Relaxed structures: Pnnm CaCl2(100) on I4/mmm BaO2(110)

4 cells of CaCl2(100) on 6 of BaO2(110), with [012] along [1-1-3]; the film is strained by +2.1% and +0.1% in the plane and −1.5% along its normal. The learned potential PET-MAD placed the film on the substrate, for up to three pairs of terminations. DFT then relaxed up to 6 Å on each side of the interface, with the rest of the substrate held and the rest of the film rigid, and the same atoms of each slab alone.

The strained slab of Pnnm CaCl2(100) alone (24 Ca and 48 Cl atoms), relaxed in r2SCAN+rVV10:
72
Lattice="-6.3741 8.4255 0 -6.6292 -8.4255 0 0 0 32" pbc="T T F"
Cl -6.37 -4.197 6.844
Cl -12.801 0.015 6.846
Cl -6.303 0.016 6.846
Cl -6.241 4.227 6.845
Ca -6.984 -6.295 8.344
Ca -6.921 -2.083 8.345
Ca -6.858 2.13 8.346
Ca -6.791 6.342 8.344
Cl -8.086 -4.179 9.808
Cl -8.023 0.035 9.809
Cl -1.523 0.034 9.804
Cl -7.959 4.248 9.809
Cl -11.235 -2.065 9.947
Cl -4.735 -2.065 9.948
Cl -11.171 2.148 9.947
Cl -4.671 2.148 9.948
Ca -3.758 -4.181 11.42
Ca -10.195 0.031 11.42
Ca -3.694 0.031 11.42
Ca -3.63 4.244 11.42
Cl -9.167 -2.086 12.823
Cl -2.665 -2.086 12.823
Cl -9.103 2.127 12.823
Cl -2.601 2.127 12.823
Cl -5.952 -4.185 13.066
Cl -12.389 0.028 13.066
Cl -5.888 0.028 13.066
Cl -5.824 4.24 13.066
Ca -7.048 -6.276 14.472
Ca -6.984 -2.063 14.472
Ca -6.92 2.15 14.472
Ca -6.856 6.362 14.472
Cl -8.087 -4.155 15.877
Cl -8.023 0.057 15.877
Cl -1.521 0.057 15.877
Cl -7.959 4.27 15.877
Cl -11.299 -2.055 16.116
Cl -4.797 -2.055 16.116
Cl -11.235 2.158 16.116
Cl -4.733 2.158 16.116
Ca -3.768 -4.177 17.528
Ca -10.206 0.035 17.528
Ca -3.704 0.035 17.528
Ca -3.64 4.248 17.528
Cl -9.167 -2.086 18.931
Cl -2.665 -2.086 18.931
Cl -9.103 2.127 18.931
Cl -2.601 2.127 18.931
Cl -5.952 -4.185 19.175
Cl -12.389 0.028 19.175
Cl -5.888 0.028 19.175
Cl -5.824 4.24 19.175
Ca -7.037 -6.28 20.58
Ca -6.973 -2.067 20.58
Ca -6.909 2.145 20.58
Ca -6.846 6.358 20.58
Cl -7.978 -4.166 22.086
Cl -7.914 0.047 22.086
Cl -1.413 0.047 22.086
Cl -7.851 4.26 22.086
Cl -11.278 -2.065 22.177
Cl -4.776 -2.065 22.177
Cl -11.214 2.148 22.177
Cl -4.712 2.148 22.177
Ca -3.701 -4.182 23.657
Ca -10.139 0.031 23.657
Ca -3.637 0.031 23.657
Ca -3.573 4.244 23.657
Cl -9.654 -2.085 25.196
Cl -3.152 -2.085 25.196
Cl -9.59 2.128 25.196
Cl -3.088 2.128 25.196
